Relaxed structures from a DFT study of the aqueous equilibrium [PO(OH)3] ⇌ [PO2(OH)2]⁻ + H⁺

They can include metastable forms and fragments. Learned potentials proposed many of the starting structures.

A dissolved species (3 H, 4 O and 1 P atoms, singlet), relaxed in B3LYP-D4 in a continuum of water:
8
pbc="F F F"
P 0.325 -0.043 0.127
O -0.882 0.284 1.101
O 1.561 -0.169 0.914
O 0.323 1.037 -1.026
O -0.085 -1.288 -0.755
H -0.092 -2.141 -0.285
H -1.753 0.39 0.678
H 0.602 1.929 -0.753

A dissolved species (3 H, 4 O and 1 P atoms, singlet), relaxed in B3LYP-D4 in a continuum of water:
8
pbc="F F F"
P 0.373 -0.041 0.339
O -0.782 0.47 1.283
O 1.611 -0.28 1.092
O 0.623 1.035 -0.795
O -0.297 -1.296 -0.356
H 0.245 -1.739 -1.034
H -1.647 0.642 0.868
H -0.126 1.209 -1.395

A dissolved species (3 H, 4 O and 1 P atoms, singlet), relaxed in B3LYP-D4 in a continuum of water:
8
pbc="F F F"
P 0.038 0.076 0.211
O -0.357 -1.311 0.844
O -0.065 1.275 1.061
O -0.865 0.146 -1.093
O 1.504 -0.306 -0.242
H -1.277 -1.376 1.158
H -1.036 1.047 -1.422
H 2.057 0.447 -0.517

A dissolved species (3 H, 4 O and 1 P atoms, singlet), relaxed in B3LYP-D4 in a continuum of water:
8
pbc="F F F"
P 0.564 -0.227 0.043
O 0.111 -0.11 -1.469
O 1.922 -0.769 0.15
O -0.482 -1.15 0.788
O 0.473 1.217 0.685
H -0.777 0.254 -1.639
H -1.416 -0.871 0.768
H -0.396 1.656 0.675

A dissolved species (3 H, 4 O and 1 P atoms, singlet), relaxed in B3LYP-D4 in a continuum of water:
8
pbc="F F F"
P -0.167 -0.261 -0.192
O -0.729 -1.557 -0.599
O 1.123 0.238 -0.954
O -1.198 0.901 -0.466
O 0.288 -0.174 1.324
H -0.921 1.795 -0.196
H 1.91 -0.332 -0.876
H -0.306 -0.611 1.96

A dissolved species with 12 outer waters (27 H, 16 O and 1 P atoms, singlet), relaxed in B3LYP-D4 in a continuum of water:
44
pbc="F F F"
P 0.525 1.314 -0.505
O -0.933 1.556 -0.004
O 1.491 1.44 0.626
O 0.749 2.346 -1.66
O 0.588 -0.08 -1.237
H 0.61 -0.938 -0.682
H -1.735 1.14 -0.543
H 1.692 2.341 -2.066
O 0.683 -2.288 0.08
H 0.83 -3.07 -0.474
H -0.134 -2.465 0.62
O 4.149 1.749 -0.126
H 4.513 0.864 0.107
H 3.227 1.707 0.215
O -4.885 2.312 -1.914
H -5.618 1.785 -2.266
H -4.192 1.651 -1.686
O -1.44 -2.461 1.718
H -1.012 -1.897 2.426
H -1.618 -3.318 2.133
O 4.855 -0.784 0.837
H 3.965 -0.899 1.249
H 4.914 -1.486 0.171
O -3.657 -1.304 0.578
H -4.206 -2.025 0.237
H -2.878 -1.746 0.998
O 3.16 2.325 -2.571
H 3.654 2.05 -1.751
H 3.3 1.61 -3.212
O 2.273 -0.866 1.894
H 2.021 -0.002 1.489
H 1.851 -1.517 1.294
O -1.368 -0.511 -3.25
H -0.578 -0.444 -2.674
H -1.454 -1.455 -3.452
O -2.865 0.521 -1.222
H -3.178 -0.199 -0.608
H -2.454 0.071 -2.004
O -0.154 -0.863 3.438
H -0.552 0.019 3.238
H 0.735 -0.841 3.021
O -1.336 1.549 2.782
H -2.29 1.523 2.947
H -1.249 1.588 1.806

A dissolved species with 12 outer waters (27 H, 16 O and 1 P atoms, singlet), relaxed in B3LYP-D4 in a continuum of water:
44
pbc="F F F"
P 0.226 -0.137 -1.11
O -1.084 -0.279 -0.242
O 1.411 -0.334 -0.225
O 0.179 1.24 -1.845
O 0.155 -1.158 -2.296
H 0.309 -2.155 -2.037
H -1.942 0.11 -0.627
H 0.137 2.081 -1.206
O 3.52 1.597 3.416
H 3.493 0.613 3.532
H 4.387 1.782 3.025
O 0.058 3.195 -0.278
H -0.887 3.207 0.026
H 0.584 2.874 0.493
O 0.485 -3.59 -1.671
H 0.25 -3.702 -0.707
H 1.419 -3.842 -1.743
O 1.066 -1.699 2.119
H 0.375 -1.099 2.483
H 1.278 -1.265 1.256
O 1.451 1.805 1.628
H 2.223 1.809 2.246
H 1.601 1.052 1.017
O -0.785 0.394 2.557
H -0.032 1.003 2.38
H -1.086 0.168 1.656
O 3.229 -1.111 3.723
H 2.474 -1.368 3.136
H 3.978 -1.646 3.418
O -0.241 -3.79 0.911
H 0.006 -4.624 1.338
H 0.227 -3.084 1.424
O -3.206 0.888 -1.152
H -4.044 0.402 -1.186
H -2.967 1.126 -2.092
O -2.169 1.52 -3.537
H -2.101 0.639 -3.976
H -1.299 1.612 -3.101
O -1.762 -1.079 -4.383
H -1.063 -1.173 -3.702
H -1.304 -1.2 -5.229
O -2.56 3.06 0.457
H -3.086 3.834 0.206
H -2.902 2.324 -0.1

A dissolved species with 12 outer waters (27 H, 16 O and 1 P atoms, singlet), relaxed in B3LYP-D4 in a continuum of water:
44
pbc="F F F"
P 1.418 -0.159 -0.455
O 0.059 0.563 -0.133
O 2.364 0.074 0.676
O 1.947 0.365 -1.838
O 1.123 -1.659 -0.773
H 0.816 -2.255 0.045
H -0.785 0.313 -0.689
H 2.274 1.343 -1.842
O 0.318 0.18 -4.217
H 0.937 0.272 -3.467
H -0.398 0.827 -4.018
O -0.809 -2.011 -2.912
H -0.435 -1.319 -3.509
H -0.121 -2.102 -2.224
O -0.429 1.899 2.249
H -1.246 2.409 2.136
H -0.261 1.489 1.372
O -1.822 1.821 -3.468
H -1.548 2.676 -3.102
H -2.016 1.258 -2.684
O -3.746 -0.926 0.428
H -3.147 -1.347 1.094
H -4.187 -0.205 0.901
O -2.016 -0.049 -1.441
H -1.735 -0.841 -1.967
H -2.701 -0.359 -0.788
O 1.83 -1.461 2.953
H 2.082 -0.859 2.216
H 1.02 -1.054 3.333
O -1.988 -2.148 2.144
H -1.575 -1.502 2.774
H -2.436 -2.802 2.702
O 2.803 2.777 -1.781
H 3.014 2.873 -0.814
H 2.096 3.418 -1.958
O 0.454 -3.048 1.202
H -0.472 -2.818 1.46
H 1.004 -2.61 1.904
O -0.642 -0.369 3.707
H -0.623 0.512 3.246
H -0.914 -0.189 4.619
O 3.276 2.657 0.886
H 3.002 1.708 0.912
H 4.215 2.659 1.123

A dissolved species (2 H, 4 O and 1 P atoms, charge -1, singlet), relaxed in B3LYP-D4 in a continuum of water:
7
pbc="F F F"
P -0.225 0.396 0.213
O 0.58 0.337 -1.195
O -0.131 -1.126 0.772
O 0.524 1.226 1.204
O -1.635 0.726 -0.154
H -0.649 -1.759 0.247
H 1.536 0.199 -1.086

A dissolved species (2 H, 4 O and 1 P atoms, charge -1, singlet), relaxed in B3LYP-D4 in a continuum of water:
7
pbc="F F F"
P 0.13 0.407 -0.309
O 1.19 -0.331 0.677
O -0.644 1.426 0.467
O -0.868 -0.79 -0.769
O 0.903 0.786 -1.526
H -1.548 -0.998 -0.106
H 0.836 -0.499 1.566

A dissolved species with 12 outer waters (26 H, 16 O and 1 P atoms, charge -1, singlet), relaxed in B3LYP-D4 in a continuum of water:
43
pbc="F F F"
P 0.039 0.621 -0.857
O 0.263 0.928 -2.398
O 0.261 -0.954 -0.689
O 1.095 1.297 -0.016
O -1.4 0.969 -0.555
H -0.481 -1.547 -1.087
H 1.223 0.822 -2.709
O -1.626 -2.432 -1.611
H -2.029 -2.754 -0.764
H -2.258 -1.746 -1.936
O -3.227 -0.249 -2.182
H -2.601 0.285 -1.633
H -3.162 0.125 -3.074
O -2.608 -3.049 0.858
H -3.524 -3.362 0.883
H -2.649 -2.098 1.151
O 0.276 2.276 2.42
H 0.655 1.931 1.578
H -0.58 2.656 2.121
O 3.175 -0.185 1.067
H 2.649 -0.872 1.522
H 2.477 0.402 0.696
O -0.558 -0.186 3.392
H -0.232 0.703 3.112
H 0.031 -0.822 2.928
O -2.605 -0.434 1.551
H -1.928 -0.34 2.265
H -2.208 0.041 0.787
O 3.185 2.656 -1.133
H 2.39 2.259 -0.701
H 2.905 3.538 -1.419
O 2.792 0.684 -3.056
H 2.993 -0.13 -2.533
H 3.093 1.423 -2.478
O 1.026 -1.885 1.838
H 0.953 -2.849 1.904
H 0.701 -1.655 0.94
O -2.083 3.055 1.088
H -1.871 2.324 0.457
H -2.891 2.763 1.538
O 3.017 -1.534 -1.401
H 2.045 -1.574 -1.309
H 3.278 -1.102 -0.556

A dissolved species with 12 outer waters (26 H, 16 O and 1 P atoms, charge -1, singlet), relaxed in B3LYP-D4 in a continuum of water:
43
pbc="F F F"
P -0.919 0.101 1.093
O -0.288 0.403 -0.347
O -0.953 -1.491 1.223
O -0.004 0.607 2.177
O -2.324 0.649 1.061
H -1.586 -1.956 0.574
H 0.72 0.314 -0.4
O 0.81 3.884 -0.52
H 0.545 3.687 0.418
H 0.139 3.443 -1.062
O 2.511 -0.477 2.184
H 2.29 -1.408 1.955
H 1.621 -0.06 2.29
O 0.065 3.366 2.044
H -0.912 3.483 1.99
H 0.155 2.388 2.144
O 2.322 0.188 -0.467
H 2.545 0.035 0.486
H 2.71 1.067 -0.715
O 0.639 -2.72 -3.41
H 1.327 -2.624 -2.705
H 0.369 -3.65 -3.37
O -1.418 -1.121 -2.477
H -0.685 -1.68 -2.83
H -0.994 -0.537 -1.815
O -2.59 -2.591 -0.482
H -3.394 -2.073 -0.237
H -2.24 -2.136 -1.29
O 2.467 -2.34 -1.403
H 3.377 -2.616 -1.592
H 2.519 -1.377 -1.176
O -2.705 3.265 1.684
H -3.226 3.295 2.501
H -2.617 2.301 1.471
O 1.505 -2.93 1.198
H 0.628 -2.494 1.187
H 1.84 -2.828 0.28
O 3.199 2.684 -1.04
H 3.414 2.846 -1.971
H 2.343 3.162 -0.882
O -4.503 -0.786 0.372
H -3.736 -0.233 0.672
H -4.968 -1.037 1.185

A dissolved species with 12 outer waters (26 H, 16 O and 1 P atoms, charge -1, singlet), relaxed in B3LYP-D4 in a continuum of water:
43
pbc="F F F"
P 0.864 -0.652 -0.758
O 2.052 -0.845 -1.786
O 0.647 -2.114 -0.168
O 1.275 0.286 0.36
O -0.353 -0.214 -1.543
H -0.301 -2.336 0.162
H 2.958 -1.04 -1.381
O -0.048 2.686 0.53
H 0.524 1.884 0.45
H -0.945 2.304 0.408
O -2.329 1.136 -0.091
H -2.779 1.667 -0.784
H -1.666 0.606 -0.591
O -0.29 2.411 -2.445
H -0.084 2.811 -1.579
H -0.277 1.447 -2.236
O -2.389 -0.558 2.127
H -1.483 -0.348 2.468
H -2.526 0.092 1.405
O -2.444 -1.904 -2.019
H -3.231 -1.343 -2.084
H -1.688 -1.271 -1.931
O 3.712 0.099 1.511
H 2.794 0.184 1.145
H 3.612 -0.423 2.321
O 0.192 0.018 2.903
H 0.157 0.965 3.168
H 0.59 0.047 2.003
O -1.75 -2.693 0.545
H -2.176 -2.489 -0.321
H -2.037 -1.96 1.149
O 4.38 -1.352 -0.687
H 4.282 -0.845 0.161
H 5.116 -0.931 -1.157
O -3.054 2.632 -2.348
H -2.073 2.651 -2.477
H -3.307 3.556 -2.209
O 1.816 -4.321 -1.452
H 1.402 -3.555 -1.001
H 1.496 -5.093 -0.962
O 0.097 2.805 3.278
H 0.014 2.876 2.294
H -0.75 3.124 3.625
